Relaxed crystal structures

Sr2Ni5Zn5 (Pmmm), relaxed in r2SCAN:
{"group": "Pmmm", "cell": {"a": 3.915, "b": 5.27, "c": 9.164}, "sites": [["Sr", "1a", 0, 0, 0], ["Sr", "1g", 0, 0.5, 0.5], ["Ni", "1d", 0.5, 0, 0.5], ["Ni", "4v", 0.5, 0.2469, 0.2527], ["Zn", "1f", 0.5, 0.5, 0], ["Zn", "2q", 0, 0, 0.3327], ["Zn", "2r", 0, 0.5, 0.1791]]}

Sr2Ni5Zn5 (Cmmm), relaxed in r2SCAN:
{"group": "Cmmm", "cell": {"a": 5.339, "b": 9.105, "c": 7.828}, "sites": [["Sr", "4k", 0, 0, 0.2425], ["Ni", "8n", 0, 0.3373, 0.2497], ["Ni", "2b", 0.5, 0, 0], ["Zn", "2c", 0.5, 0, 0.5], ["Zn", "4e", 0.25, 0.25, 0], ["Zn", "4f", 0.25, 0.25, 0.5]]}

NiZn4 (P213), relaxed in r2SCAN:
{"group": "P2_13", "cell": {"a": 6.383}, "sites": [["Ni", "4a", 0.6897, 0.6897, 0.6897], ["Zn", "4a", 0.0616, 0.0616, 0.0616], ["Zn", "12b", 0.128, 0.1956, 0.4572]]}

Ni4BeZn3 (P4/mmm), relaxed in r2SCAN:
{"group": "P4/mmm", "cell": {"a": 2.629, "c": 12.553}, "sites": [["Ni", "2g", 0, 0, 0.1019], ["Ni", "2g", 0, 0, 0.3674], ["Be", "1c", 0.5, 0.5, 0], ["Zn", "1d", 0.5, 0.5, 0.5], ["Zn", "2h", 0.5, 0.5, 0.2357]]}
